Relaxed structures: HfCrCo

One point defect at a time was put into HfCrCo: Cr vacancy (next to 2 Co, 4 Cr and 6 Hf); Hf vacancy (next to 5 Co, 7 Cr and 4 Hf). The perfect cell has 36 atoms. Its lattice was held, and the atoms relaxed.

HfCrCo (Amm2), relaxed in r2SCAN:
{"group": "Amm2", "cell": {"a": 8.203, "b": 4.933, "c": 8.215}, "sites": [["Co", "4c", 0.2574, 0, 0.6716], ["Co", "4e", 0.5, 0.2469, 0.0722], ["Cr", "2a", 0, 0, 0.4966], ["Cr", "2b", 0.5, 0, 0.8254], ["Cr", "4d", 0, 0.2465, 0.2527], ["Hf", "4c", 0.189, 0, 0.0006], ["Hf", "4c", 0.3166, 0, 0.3354]]}

HfCrCo (Amm2), relaxed in PBEsol:
{"group": "Amm2", "cell": {"a": 8.142, "b": 4.889, "c": 8.21}, "sites": [["Co", "4c", 0.2563, 0, 0.671], ["Co", "4e", 0.5, 0.2465, 0.073], ["Cr", "2a", 0, 0, 0.4961], ["Cr", "2b", 0.5, 0, 0.8256], ["Cr", "4d", 0, 0.2467, 0.2525], ["Hf", "4c", 0.1893, 0, 0.0011], ["Hf", "4c", 0.317, 0, 0.3349]]}

A neutral Cr vacancy (next to 2 Co, 4 Cr and 6 Hf) in HfCrCo (Amm2), 36-atom cell, relaxed in r2SCAN:
35
Lattice="8.2027 0 0 0 0 8.2154 0 -7.3996 4.1077" pbc="T T T"
Cr 4.101 -0.014 1.44
Cr 0 -3.56 1.98
Cr 0 -1.211 2.072
Co 2.102 -0.013 2.688
Co 6.1 -0.013 2.688
Co 4.101 -6.176 3.492
Co 4.101 -3.671 3.507
Co 4.101 -1.245 3.513
Cr 0 -4.916 4.149
Hf 1.572 -2.447 4.148
Hf 6.631 -2.447 4.148
Hf 2.604 -4.963 5.433
Hf 5.599 -4.963 5.433
Cr 4.101 -2.473 5.533
Cr 0 -3.776 6.086
Cr 0 -6.242 6.172
Co 2.081 -2.518 6.814
Co 6.121 -2.518 6.814
Co 4.101 -6.142 7.608
Co 4.101 -3.717 7.602
Co 4.101 -1.233 7.602
Hf 1.542 -4.947 8.198
Hf 6.66 -4.947 8.198
Cr 0 -2.512 8.186
Hf 1.559 -0.031 8.173
Hf 6.644 -0.031 8.173
Cr 0 -7.329 8.465
Hf 2.648 -7.368 9.556
Hf 5.555 -7.368 9.556
Cr 4.101 -4.924 9.634
Hf 2.598 -2.473 9.578
Hf 5.605 -2.473 9.578
Cr 0 -6.046 10.266
Co 2.094 -4.935 10.922
Co 6.109 -4.935 10.922

A neutral Cr vacancy (next to 2 Co, 4 Cr and 6 Hf) in HfCrCo (Amm2), 36-atom cell, relaxed in PBEsol:
35
Lattice="8.1416 0 0 0 0 8.2099 0 -7.3341 4.1049" pbc="T T T"
Cr 4.071 -0.012 1.433
Cr 0 -3.567 2.005
Cr 0 -1.221 2.06
Co 2.081 -0.012 2.69
Co 6.061 -0.012 2.69
Co 4.071 -6.125 3.489
Co 4.071 -3.636 3.499
Co 4.071 -1.234 3.503
Cr 0 -4.879 4.149
Hf 1.555 -2.428 4.138
Hf 6.587 -2.428 4.138
Hf 2.583 -4.915 5.438
Hf 5.558 -4.915 5.438
Cr 4.071 -2.45 5.53
Cr 0 -3.708 6.099
Cr 0 -6.164 6.162
Co 2.063 -2.494 6.817
Co 6.079 -2.494 6.817
Co 4.071 -6.087 7.6
Co 4.071 -3.686 7.591
Co 4.071 -1.218 7.598
Hf 1.532 -4.899 8.193
Hf 6.609 -4.899 8.193
Cr 0 -2.464 8.186
Hf 1.544 -0.025 8.168
Hf 6.597 -0.025 8.168
Cr 0 -7.275 8.403
Hf 2.622 -7.31 9.555
Hf 5.52 -7.31 9.555
Cr 4.071 -4.888 9.631
Hf 2.579 -2.451 9.575
Hf 5.563 -2.451 9.575
Cr 0 -6.024 10.24
Co 2.078 -4.884 10.925
Co 6.064 -4.884 10.925

A neutral Hf vacancy (next to 5 Co, 7 Cr and 4 Hf) in HfCrCo (Amm2), 36-atom cell, relaxed in r2SCAN:
35
Lattice="8.2027 0 0 0 0 8.2154 0 -7.3996 4.1077" pbc="T T T"
Hf 6.689 0 0.004
Hf 5.566 -2.457 1.369
Cr 4.131 0 1.465
Cr 0.014 -1.162 2.076
Co 6.104 0 2.717
Co 2.132 0 2.767
Co 4.183 -6.169 3.492
Co 4.099 -3.669 3.494
Co 4.095 -1.249 3.567
Cr 8.187 -4.917 4.046
Hf 6.668 -2.468 4.112
Hf 1.599 -2.432 4.077
Cr 0.005 0 4.321
Hf 2.518 -5.144 5.274
Hf 5.566 -4.943 5.477
Cr 4.08 -2.496 5.528
Hf 5.563 0 5.468
Hf 2.524 0 5.862
Cr 0.009 -3.875 6.054
Cr 0.014 -6.238 6.184
Cr 8.194 -1.318 6.185
Co 2.104 -2.583 6.736
Co 6.106 -2.482 6.796
Co 4.099 -3.73 7.602
Co 4.183 -1.231 7.6
Co 4.095 -6.151 7.675
Hf 1.599 -4.968 8.184
Hf 6.668 -4.932 8.22
Cr 8.187 -2.482 8.154
Hf 2.518 -2.256 9.382
Cr 4.08 -4.903 9.636
Cr 0.009 -3.525 10.161
Cr 8.194 -6.082 10.292
Co 2.104 -4.816 10.844
Co 6.106 -4.918 10.904

A neutral Hf vacancy (next to 5 Co, 7 Cr and 4 Hf) in HfCrCo (Amm2), 36-atom cell, relaxed in PBEsol:
35
Lattice="8.1416 0 0 0 0 8.2099 0 -7.3341 4.1049" pbc="T T T"
Hf 6.661 0 0.002
Hf 5.523 -2.43 1.366
Cr 4.102 0 1.451
Cr 0.011 -1.172 2.07
Co 6.064 0 2.724
Co 2.104 0 2.78
Co 4.151 -6.116 3.484
Co 4.068 -3.632 3.484
Co 4.064 -1.236 3.559
Cr 8.129 -4.876 4.064
Hf 1.59 -2.414 4.074
Hf 6.613 -2.445 4.103
Cr 0.007 0 4.289
Hf 2.497 -5.106 5.279
Hf 5.523 -4.904 5.471
Cr 4.052 -2.476 5.526
Hf 5.523 0 5.475
Hf 2.506 0 5.853
Cr 0.008 -3.813 6.065
Cr 0.011 -6.162 6.175
Cr 8.133 -1.284 6.171
Co 2.08 -2.566 6.736
Co 6.067 -2.464 6.791
Co 4.068 -3.702 7.589
Co 4.151 -1.218 7.589
Co 4.064 -6.098 7.664
Hf 1.59 -4.92 8.179
Hf 6.613 -4.889 8.208
Cr 8.129 -2.458 8.169
Hf 2.497 -2.228 9.384
Cr 4.052 -4.858 9.63
Cr 0.008 -3.521 10.17
Cr 8.133 -6.05 10.276
Co 2.08 -4.768 10.841
Co 6.067 -4.87 10.896
